Relaxed structures: P63/mcm Ti5Si3(10-10) on Fm-3m TiC(100)

3 cells of Ti5Si3(10-10) on 12 of TiC(100), with [1-213] along [010]; the film is strained by +3.1% and −4.4% in the plane and +0.9% along its normal. The learned potential PET-MAD placed the film on the substrate, for up to three pairs of terminations. DFT then relaxed up to 6 Å on each side of the interface, with the rest of the substrate held and the rest of the film rigid, and the same atoms of each slab alone.

The interface (72 C, 36 Si and 132 Ti atoms), relaxed in r2SCAN+rVV10:
240
Lattice="-6.1178 6.1178 0 -9.1767 -9.1767 0 0 0 38.4" pbc="T T F"
C -9.178 -6.118 7.177
C -6.119 -6.118 7.177
C -12.236 -3.059 7.177
C -9.178 -3.059 7.177
C -6.119 -3.059 7.177
C -3.06 -3.059 7.177
C -9.178 0 7.177
C -6.119 0 7.177
C -3.06 0 7.177
C -0.001 0 7.177
C -6.119 3.059 7.177
C -3.06 3.059 7.177
Ti -7.649 -7.647 7.277
Ti -10.708 -4.588 7.277
Ti -7.649 -4.588 7.277
Ti -4.59 -4.588 7.277
Ti -10.708 -1.529 7.277
Ti -7.649 -1.529 7.277
Ti -4.59 -1.529 7.277
Ti -1.531 -1.529 7.277
Ti -7.649 1.53 7.277
Ti -4.59 1.53 7.277
Ti -1.531 1.53 7.277
Ti -4.59 4.589 7.277
C -7.649 -7.648 9.35
Ti -9.178 -6.116 9.367
Ti -6.119 -6.116 9.367
C -10.708 -4.589 9.35
C -7.649 -4.589 9.35
C -4.59 -4.589 9.35
Ti -12.237 -3.057 9.367
Ti -9.178 -3.057 9.367
Ti -6.119 -3.057 9.367
Ti -3.06 -3.057 9.367
C -10.708 -1.53 9.35
C -7.649 -1.53 9.35
C -4.59 -1.53 9.35
C -1.531 -1.53 9.35
Ti -9.178 0.002 9.367
Ti -6.119 0.002 9.367
Ti -3.06 0.002 9.367
Ti -0.001 0.002 9.367
C -7.649 1.529 9.35
C -4.59 1.529 9.35
C -1.531 1.529 9.35
Ti -6.119 3.061 9.367
Ti -3.06 3.061 9.367
C -4.59 4.588 9.35
Ti -7.648 -7.645 11.511
C -9.177 -6.119 11.503
C -6.118 -6.119 11.503
Ti -10.707 -4.586 11.511
Ti -7.648 -4.586 11.511
Ti -4.589 -4.586 11.511
C -12.236 -3.06 11.503
C -9.177 -3.06 11.503
C -6.118 -3.06 11.503
C -3.059 -3.06 11.503
Ti -10.707 -1.527 11.511
Ti -7.648 -1.527 11.511
Ti -4.589 -1.527 11.511
Ti -1.53 -1.527 11.511
C -9.177 -0.001 11.503
C -6.118 -0.001 11.503
C -3.059 -0.001 11.503
C 0 -0.001 11.503
Ti -7.648 1.532 11.511
Ti -4.589 1.532 11.511
Ti -1.53 1.532 11.511
C -6.118 3.058 11.503
C -3.059 3.058 11.503
Ti -4.589 4.591 11.511
Ti -6.131 -6.117 13.647
Ti -6.124 -3.061 13.64
Ti -9.177 0.002 13.638
Ti -6.117 -0.003 13.64
Ti -9.17 3.062 13.639
C -7.653 -7.649 13.683
Ti -12.224 -6.112 13.668
Ti -9.18 -6.12 13.657
C -10.709 -4.588 13.691
C -7.656 -4.59 13.668
C -4.593 -4.591 13.657
Ti -12.246 -3.07 13.659
Ti -9.183 -3.062 13.655
C -10.714 -1.529 13.682
C -7.651 -1.526 13.672
C -4.585 -1.528 13.67
Ti -3.044 -0.005 13.652
C -7.643 1.526 13.669
C -4.58 1.528 13.696
C -1.53 1.525 13.698
Ti -6.111 3.066 13.659
C -7.638 4.589 13.673
C -4.583 4.583 13.686
Ti -6.111 6.11 13.668
Ti -4.568 1.522 15.747
Ti -7.653 -7.65 15.795
C -9.185 -6.125 15.84
C -6.126 -6.116 15.843
Ti -10.695 -4.569 15.815
Ti -7.676 -4.578 15.787
C -12.236 -3.056 15.846
C -6.128 -3.062 15.79
Ti -10.721 -1.522 15.754
Ti -7.661 -1.528 15.764
Ti -4.601 -1.518 15.761
C -9.189 -0.005 15.81
C -6.109 -0.002 15.834
Ti -10.707 1.521 15.751
Ti -7.622 1.513 15.767
Ti -1.535 1.509 15.806
C -9.162 3.064 15.784
Ti -4.58 4.541 15.842
Ti -7.622 4.595 15.797
C -9.19 -3.027 15.853
C -3.064 0.002 15.884
C -6.1 3.022 15.863
C -3.036 3.032 15.895
C -6.11 6.11 15.877
Ti -9.156 3.063 17.746
Ti -6.11 -3.118 17.785
Ti -9.208 0.045 17.841
Ti -9.15 -6.134 17.865
Ti -6.157 -6.034 17.893
Ti -15.218 -3.125 17.947
Ti -12.292 -3.055 17.858
Ti -6.145 -0.054 17.89
Ti -6.178 2.978 17.95
Ti -12.091 -6.076 18.005
C -7.7 -4.564 18.02
C -4.567 -4.566 18.003
Ti -9.158 -2.937 17.957
Ti -3.103 -0.095 17.968
C -7.639 4.564 18.016
C -4.64 -1.612 18.1
C -7.698 1.465 18.105
C -4.55 4.515 18.06
C -7.649 -7.631 18.16
C -10.636 -4.501 18.202
C -7.6 -1.467 18.213
C -10.803 -1.488 18.398
C -1.5 1.467 18.394
C -4.516 1.586 18.701
Ti -8.616 -4.668 20.05
Ti -3.822 -3.819 20.019
Ti -11.117 -3.292 20.105
Ti -6.315 -2.076 20.068
Ti -1.366 -1.305 20.068
Ti -4.61 3.562 20.063
Ti -7.918 0.106 20.223
Ti -9.603 -7.472 20.302
Ti -13.161 -1.161 20.27
Ti -10.553 -0.516 20.337
Ti -2.892 1.22 20.342
Ti -5.387 0.761 20.48
Si -6.121 -4.688 20.821
Si -3.842 -1.264 20.811
Si -14.324 -3.352 20.937
Si -8.842 -2.308 20.895
Si -7.109 2.521 20.879
Si -11.231 -5.647 20.952
Si -8.35 -5.935 22.242
Si -1.402 0.04 22.249
Si -9.382 1.193 22.226
Si -11.643 -2.01 22.274
Si -6.603 -0.989 22.284
Si -4.243 2.302 22.296
Ti -12.623 -4.389 22.643
Ti -10.02 -3.997 22.616
Ti -4.942 -2.96 22.59
Ti -8.542 3.675 22.65
Ti -7.467 -3.479 22.677
Ti -5.992 4.139 22.672
Ti -10.879 -6.877 23.236
Ti -14.273 -2.076 23.224
Ti -9.193 -1.086 23.193
Ti -4.069 -0.033 23.178
Ti -11.883 0.276 23.193
Ti -6.796 1.294 23.218
Ti -8.428 -5.562 24.795
Si -11.182 -4.947 24.801
Si -14.023 -3.997 24.814
Si -6.051 -3.935 24.807
Si -8.927 -2.985 24.808
Ti -11.656 -2.37 24.81
Si -3.836 -1.96 24.795
Ti -6.564 -1.36 24.808
Ti -1.47 -0.34 24.804
Ti -9.455 1.573 24.786
Ti -4.357 2.606 24.822
Si -7.117 3.195 24.818
Ti -10.907 -6.865 26.453
Ti -14.294 -2.088 26.454
Ti -9.196 -1.068 26.454
Ti -4.098 -0.049 26.454
Ti -11.927 0.272 26.453
Ti -6.828 1.292 26.453
Ti -12.6 -4.477 26.933
Ti -7.502 -3.458 26.933
Ti -8.522 3.68 26.933
Ti -10.051 -3.967 26.958
Ti -4.953 -2.947 26.958
Ti -5.973 4.191 26.958
Si -8.458 -5.889 27.36
Si -11.645 -2.045 27.36
Si -6.546 -1.025 27.36
Si -1.448 -0.005 27.36
Si -9.477 1.248 27.36
Si -4.379 2.268 27.36
Si -11.132 -5.601 28.737
Si -6.033 -4.581 28.737
Si -14.07 -3.353 28.737
Si -8.971 -2.334 28.737
Si -3.873 -1.314 28.737
Si -7.053 2.556 28.737
Ti -13.111 -0.908 29.121
Ti -8.012 0.112 29.121
Ti -2.914 1.132 29.121
Ti -9.542 -7.536 29.207
Ti -10.561 -0.398 29.207
Ti -5.463 0.621 29.207
Ti -8.644 -4.632 29.693
Ti -11.459 -3.302 29.691
Ti -6.36 -2.282 29.691
Ti -1.262 -1.263 29.691
Ti -9.664 2.506 29.693
Ti -4.566 3.526 29.693
Ti -11.044 -5.986 31.18
Ti -5.946 -4.966 31.18
Ti -14.163 -2.967 31.178
Ti -9.065 -1.947 31.178
Ti -3.966 -0.928 31.178
Ti -6.965 2.171 31.18
Si -8.251 -6.503 31.335
Si -11.855 -1.429 31.336
Si -6.757 -0.41 31.336
Si -9.271 0.635 31.335
Si -1.659 0.61 31.336
Si -4.172 1.654 31.335

The strained slab of P63/mcm Ti5Si3(10-10) alone (36 Si and 60 Ti atoms), relaxed in r2SCAN+rVV10:
96
Lattice="-6.1178 6.1178 0 -9.1767 -9.1767 0 0 0 25.6" pbc="T T F"
Ti -8.686 -4.76 7.172
Ti -11.41 -3.225 7.172
Ti -6.312 -2.204 7.171
Ti -1.214 -1.185 7.171
Ti -9.706 2.378 7.172
Ti -4.607 3.397 7.171
Ti -13.106 -0.934 7.565
Ti -8.008 0.086 7.565
Ti -2.91 1.106 7.564
Ti -9.538 -7.561 7.687
Ti -10.558 -0.423 7.686
Ti -5.459 0.597 7.686
Si -11.164 -5.628 7.798
Si -6.065 -4.608 7.796
Si -14.031 -3.376 7.796
Si -8.932 -2.357 7.796
Si -3.834 -1.337 7.798
Si -7.085 2.529 7.797
Si -8.389 -5.926 9.401
Si -11.705 -2.058 9.401
Si -6.607 -1.038 9.401
Si -1.51 -0.019 9.401
Si -9.408 1.211 9.401
Si -4.31 2.231 9.401
Ti -12.597 -4.502 9.721
Ti -10.047 -3.993 9.659
Ti -7.498 -3.482 9.72
Ti -4.949 -2.973 9.659
Ti -8.518 3.655 9.721
Ti -5.969 4.165 9.659
Ti -10.882 -6.864 10.242
Ti -14.311 -2.14 10.242
Ti -9.213 -1.12 10.242
Ti -4.115 -0.1 10.242
Ti -11.901 0.273 10.241
Ti -6.803 1.293 10.242
Ti -8.431 -5.571 11.9
Si -11.159 -4.977 11.875
Si -14.034 -4.027 11.876
Si -6.061 -3.958 11.875
Si -8.935 -3.007 11.876
Ti -11.664 -2.414 11.9
Si -3.837 -1.988 11.876
Ti -6.565 -1.394 11.9
Ti -1.467 -0.374 11.9
Ti -9.451 1.566 11.9
Ti -4.353 2.586 11.9
Si -7.081 3.18 11.876
Ti -10.903 -6.891 13.528
Ti -14.291 -2.114 13.53
Ti -9.193 -1.094 13.53
Ti -4.094 -0.075 13.53
Ti -11.923 0.247 13.528
Ti -6.824 1.266 13.528
Ti -12.597 -4.503 14.008
Ti -10.047 -3.993 14.033
Ti -7.498 -3.484 14.008
Ti -4.949 -2.973 14.033
Ti -8.518 3.654 14.008
Ti -5.969 4.165 14.033
Si -8.454 -5.915 14.436
Si -11.641 -2.071 14.436
Si -6.542 -1.051 14.436
Si -1.444 -0.031 14.436
Si -9.474 1.222 14.436
Si -4.375 2.242 14.436
Si -11.128 -5.627 15.813
Si -6.03 -4.607 15.813
Si -14.066 -3.379 15.812
Si -8.967 -2.36 15.812
Si -3.869 -1.34 15.812
Si -7.049 2.53 15.813
Ti -13.107 -0.934 16.196
Ti -8.008 0.086 16.196
Ti -2.91 1.106 16.196
Ti -9.538 -7.562 16.282
Ti -10.557 -0.424 16.282
Ti -5.459 0.595 16.282
Ti -8.64 -4.657 16.768
Ti -11.455 -3.328 16.766
Ti -6.356 -2.308 16.766
Ti -9.66 2.48 16.768
Ti -4.562 3.5 16.768
Ti -7.376 4.829 16.766
Ti -11.04 -6.011 18.255
Ti -5.942 -4.992 18.255
Ti -14.159 -2.993 18.254
Ti -9.061 -1.973 18.254
Ti -3.962 -0.954 18.254
Ti -6.961 2.146 18.255
Si -8.247 -6.529 18.41
Si -11.851 -1.455 18.412
Si -6.753 -0.436 18.412
Si -9.267 0.609 18.41
Si -1.655 0.584 18.412
Si -4.169 1.628 18.41

The interface (72 C, 36 Si and 132 Ti atoms), relaxed in r2SCAN+rVV10:
240
Lattice="-6.1178 6.1178 0 -9.1767 -9.1767 0 0 0 38.4" pbc="T T F"
C -9.178 -6.118 7.127
C -6.119 -6.118 7.127
C -12.236 -3.059 7.127
C -9.178 -3.059 7.127
C -6.119 -3.059 7.127
C -3.06 -3.059 7.127
C -9.178 0 7.127
C -6.119 0 7.127
C -3.06 0 7.127
C -0.001 0 7.127
C -6.119 3.059 7.127
C -3.06 3.059 7.127
Ti -7.649 -7.647 7.227
Ti -10.708 -4.588 7.227
Ti -7.649 -4.588 7.227
Ti -4.59 -4.588 7.227
Ti -10.708 -1.529 7.227
Ti -7.649 -1.529 7.227
Ti -4.59 -1.529 7.227
Ti -1.531 -1.529 7.227
Ti -7.649 1.53 7.227
Ti -4.59 1.53 7.227
Ti -1.531 1.53 7.227
Ti -4.59 4.589 7.227
C -7.649 -7.648 9.3
Ti -9.178 -6.116 9.316
Ti -6.119 -6.116 9.316
C -10.708 -4.589 9.3
C -7.649 -4.589 9.3
C -4.59 -4.589 9.3
Ti -12.237 -3.057 9.316
Ti -9.178 -3.057 9.316
Ti -6.119 -3.057 9.316
Ti -3.06 -3.057 9.316
C -10.708 -1.53 9.3
C -7.649 -1.53 9.3
C -4.59 -1.53 9.3
C -1.531 -1.53 9.3
Ti -9.178 0.002 9.316
Ti -6.119 0.002 9.316
Ti -3.06 0.002 9.316
Ti -0.001 0.002 9.316
C -7.649 1.529 9.3
C -4.59 1.529 9.3
C -1.531 1.529 9.3
Ti -6.119 3.061 9.316
Ti -3.06 3.061 9.316
C -4.59 4.588 9.3
Ti -7.648 -7.645 11.461
C -9.177 -6.119 11.453
C -6.118 -6.119 11.453
Ti -10.707 -4.586 11.461
Ti -7.648 -4.586 11.461
Ti -4.589 -4.586 11.461
C -12.236 -3.06 11.453
C -9.177 -3.06 11.453
C -6.118 -3.06 11.453
C -3.059 -3.06 11.453
Ti -10.707 -1.527 11.461
Ti -7.648 -1.527 11.461
Ti -4.589 -1.527 11.461
Ti -1.53 -1.527 11.461
C -9.177 -0.001 11.453
C -6.118 -0.001 11.453
C -3.059 -0.001 11.453
C 0 -0.001 11.453
Ti -7.648 1.532 11.461
Ti -4.589 1.532 11.461
Ti -1.53 1.532 11.461
C -6.118 3.058 11.453
C -3.059 3.058 11.453
Ti -4.589 4.591 11.461
Ti -9.173 -6.12 13.585
Ti -6.116 -6.116 13.592
C -10.705 -4.588 13.626
C -7.651 -4.586 13.626
C -4.592 -4.579 13.624
Ti -12.24 -3.059 13.592
Ti -9.183 -3.055 13.585
Ti -6.113 -3.057 13.595
Ti -3.059 -3.058 13.617
C -13.765 -1.533 13.62
C -10.709 -1.523 13.62
C -7.651 -1.524 13.635
C -4.592 -1.524 13.644
Ti -9.185 0.015 13.597
Ti -6.113 0.012 13.603
Ti -3.065 -0.01 13.603
C -7.651 1.536 13.642
C -4.587 1.527 13.644
C -1.528 1.526 13.635
Ti -6.119 3.06 13.617
Ti -3.065 3.058 13.595
C -7.646 4.584 13.641
C -4.587 4.582 13.624
Ti -6.112 6.105 13.597
Ti -10.693 -7.654 15.681
Ti -7.647 -7.647 15.72
Ti -10.696 -4.584 15.701
Ti -7.66 -4.591 15.701
Ti -4.603 -4.571 15.746
Ti -10.709 -1.527 15.72
Ti -7.663 -1.521 15.68
Ti -4.576 4.573 15.746
C -12.213 -6.131 15.784
C -9.175 -6.121 15.777
C -6.132 -6.114 15.752
C -12.224 -3.062 15.752
C -9.181 -3.054 15.777
C -3.072 -3.051 15.837
C -6.143 -3.044 15.783
Ti -4.608 -1.53 15.752
C -9.179 0.003 15.776
C -6.129 0.009 15.806
C -3.05 -0.008 15.806
Ti -7.662 1.541 15.762
Ti -4.571 1.531 15.753
C -6.106 3.051 15.837
Ti -7.634 4.578 15.763
C -6.118 6.116 15.775
Ti -12.168 -6.083 17.822
Ti -9.156 -6.131 17.818
Ti -15.236 -3.096 17.81
Ti -12.255 -3.053 17.781
Ti -6.189 -3.093 17.82
Ti -9.201 -3.044 17.819
Ti -12.22 -0.003 17.781
Ti -9.238 0.039 17.811
Ti -6.138 0.045 17.834
Ti -3.039 -0.046 17.834
Ti -3.114 -3.06 17.92
Ti -6.065 3.062 17.921
C -13.692 -4.576 17.979
C -4.666 -4.598 17.98
C -13.739 -1.549 18.106
C -10.737 -1.507 18.106
C -7.688 1.534 18.089
C -7.609 4.583 18.079
C -10.672 -4.608 18.215
C -7.686 -4.566 18.212
C -4.636 -1.484 18.221
C -4.543 1.484 18.223
C -10.584 -7.608 18.474
C -7.774 -1.567 18.478
Si -7.643 -5.628 19.865
Si -10.719 -3.542 19.865
Si -5.134 -2.381 19.938
Si -8.493 1.469 19.88
Si -4.057 2.393 19.939
Si -6.822 4.658 19.876
Ti -8.733 -7.978 20.124
Ti -12.241 -1.527 20.083
Ti -9.632 -1.192 20.124
Ti -4.592 0.005 20.132
Ti -4.99 -4.826 20.185
Ti -13.378 -4.341 20.183
Ti -10.616 -5.959 20.32
Ti -7.745 -3.208 20.319
Ti -7.092 -0.62 20.287
Ti -2.099 0.638 20.289
Ti -2.865 -2.529 21.106
Ti -6.328 2.54 21.104
Si -13.371 -2.555 22.218
Si -11.113 -0.494 22.218
Si -10.093 -7.539 22.313
Ti -7.746 -5.992 22.336
Ti -10.619 -3.175 22.336
Si -8.271 -1.628 22.312
Ti -5.534 -2.129 22.381
Si -3.284 -0.428 22.385
Si -5.904 0.44 22.385
Ti -8.727 0.984 22.355
Ti -3.655 2.141 22.382
Ti -6.58 5.144 22.353
Ti -5.244 -4.751 23.95
Ti -13.121 -4.416 23.95
Ti -10.354 -5.745 24.018
Ti -8.011 -3.422 24.017
Ti -2.869 -2.36 24
Ti -6.319 2.371 24.001
Ti -8.659 -8.145 24.409
Ti -12.242 -1.524 24.425
Ti -9.706 -1.021 24.408
Ti -7.157 -0.522 24.48
Ti -4.595 0.005 24.533
Ti -2.032 0.532 24.481
Si -7.741 -5.718 24.885
Si -10.623 -3.449 24.885
Si -5.525 -2.429 24.885
Si -8.761 1.42 24.885
Si -3.663 2.439 24.885
Si -6.545 4.708 24.885
Si -10.114 -7.018 26.289
Si -13.349 -3.168 26.288
Si -8.251 -2.149 26.288
Si -3.153 -1.129 26.288
Si -11.133 0.12 26.289
Si -6.035 1.14 26.289
Ti -11.73 -5.092 26.662
Ti -9.182 -4.582 26.705
Ti -6.632 -4.072 26.662
Ti -4.084 -3.563 26.705
Ti -7.652 3.065 26.662
Ti -5.104 3.575 26.705
Ti -7.488 -6.975 27.19
Ti -10.88 -2.192 27.189
Ti -5.782 -1.173 27.189
Ti -0.684 -0.153 27.189
Ti -8.508 0.162 27.19
Ti -3.409 1.182 27.19
Ti -10.104 -6.708 28.797
Si -7.767 -5.08 28.831
Si -10.597 -4.085 28.831
Ti -13.36 -3.479 28.797
Si -5.499 -3.066 28.831
Ti -8.262 -2.459 28.797
Ti -3.163 -1.439 28.797
Ti -11.124 0.43 28.797
Ti -6.026 1.449 28.797
Si -8.787 2.057 28.831
Si -3.688 3.077 28.831
Si -6.519 4.072 28.831
Ti -7.485 -6.959 30.506
Ti -10.876 -2.206 30.505
Ti -5.778 -1.187 30.505
Ti -0.68 -0.167 30.505
Ti -8.505 0.178 30.506
Ti -3.407 1.198 30.506
Ti -11.734 -5.09 30.947
Ti -6.636 -4.07 30.947
Ti -7.656 3.068 30.947
Ti -9.185 -4.585 30.969
Ti -4.087 -3.566 30.969
Ti -5.106 3.572 30.969
Si -10.098 -6.981 31.366
Si -13.376 -3.204 31.367
Si -8.278 -2.185 31.367
Si -3.18 -1.165 31.367
Si -11.117 0.157 31.366
Si -6.019 1.176 31.366

The strained slab of P63/mcm Ti5Si3(10-10) alone (36 Si and 60 Ti atoms), relaxed in r2SCAN+rVV10:
96
Lattice="-6.1178 6.1178 0 -9.1767 -9.1767 0 0 0 25.6" pbc="T T F"
Si -7.76 -5.735 7.001
Si -10.615 -3.428 7
Si -5.517 -2.408 7
Si -8.779 1.403 7
Si -3.681 2.422 7
Si -6.536 4.729 7.001
Ti -8.677 -8.15 7.375
Ti -12.246 -1.523 7.439
Ti -9.697 -1.013 7.375
Ti -7.148 -0.503 7.439
Ti -4.598 0.007 7.375
Ti -2.05 0.516 7.439
Ti -10.375 -5.77 7.881
Ti -5.277 -4.75 7.882
Ti -13.097 -4.412 7.88
Ti -7.999 -3.393 7.879
Ti -2.9 -2.373 7.88
Ti -6.297 2.387 7.881
Si -10.076 -7.646 9.534
Si -13.397 -2.538 9.534
Si -8.3 -1.519 9.534
Si -11.095 -0.51 9.534
Si -3.201 -0.499 9.534
Si -5.996 0.511 9.534
Ti -7.749 -6.04 9.574
Ti -10.625 -3.126 9.574
Ti -5.528 -2.106 9.574
Ti -8.768 1.098 9.573
Ti -3.67 2.118 9.573
Ti -6.547 5.032 9.574
Ti -10.37 -5.767 11.203
Ti -5.272 -4.748 11.203
Ti -13.102 -4.419 11.201
Ti -8.004 -3.399 11.201
Ti -2.905 -2.379 11.201
Ti -6.292 2.39 11.202
Ti -8.677 -8.152 11.674
Ti -12.245 -1.524 11.697
Ti -9.697 -1.015 11.675
Ti -7.148 -0.505 11.696
Ti -4.599 0.005 11.675
Ti -2.05 0.515 11.696
Si -7.746 -5.718 12.1
Si -10.628 -3.449 12.1
Si -5.53 -2.429 12.1
Si -8.766 1.42 12.1
Si -3.668 2.439 12.1
Si -6.549 4.708 12.1
Si -10.118 -7.018 13.504
Si -13.354 -3.169 13.504
Si -8.256 -2.149 13.504
Si -3.158 -1.129 13.504
Si -11.138 0.12 13.504
Si -6.04 1.139 13.504
Ti -11.735 -5.092 13.877
Ti -9.187 -4.582 13.92
Ti -6.637 -4.072 13.877
Ti -4.089 -3.563 13.92
Ti -7.656 3.065 13.877
Ti -5.109 3.575 13.92
Ti -7.492 -6.975 14.405
Ti -10.885 -2.192 14.404
Ti -5.787 -1.173 14.404
Ti -0.689 -0.153 14.404
Ti -8.512 0.162 14.405
Ti -3.414 1.182 14.405
Ti -10.109 -6.708 16.012
Si -7.772 -5.08 16.046
Si -10.602 -4.086 16.046
Ti -13.364 -3.479 16.012
Si -5.504 -3.066 16.046
Ti -8.266 -2.459 16.012
Ti -3.168 -1.44 16.012
Ti -11.128 0.429 16.012
Ti -6.03 1.449 16.012
Si -8.791 2.057 16.046
Si -3.693 3.077 16.046
Si -6.524 4.072 16.046
Ti -7.49 -6.959 17.721
Ti -10.881 -2.206 17.721
Ti -5.782 -1.187 17.721
Ti -0.684 -0.167 17.721
Ti -8.509 0.178 17.721
Ti -3.411 1.198 17.721
Ti -11.739 -5.09 18.162
Ti -9.189 -4.585 18.184
Ti -6.641 -4.07 18.162
Ti -4.091 -3.566 18.184
Ti -7.66 3.067 18.162
Ti -5.111 3.572 18.184
Si -10.102 -6.981 18.581
Si -13.38 -3.205 18.582
Si -8.282 -2.185 18.582
Si -3.184 -1.165 18.582
Si -11.122 0.157 18.581
Si -6.024 1.176 18.581
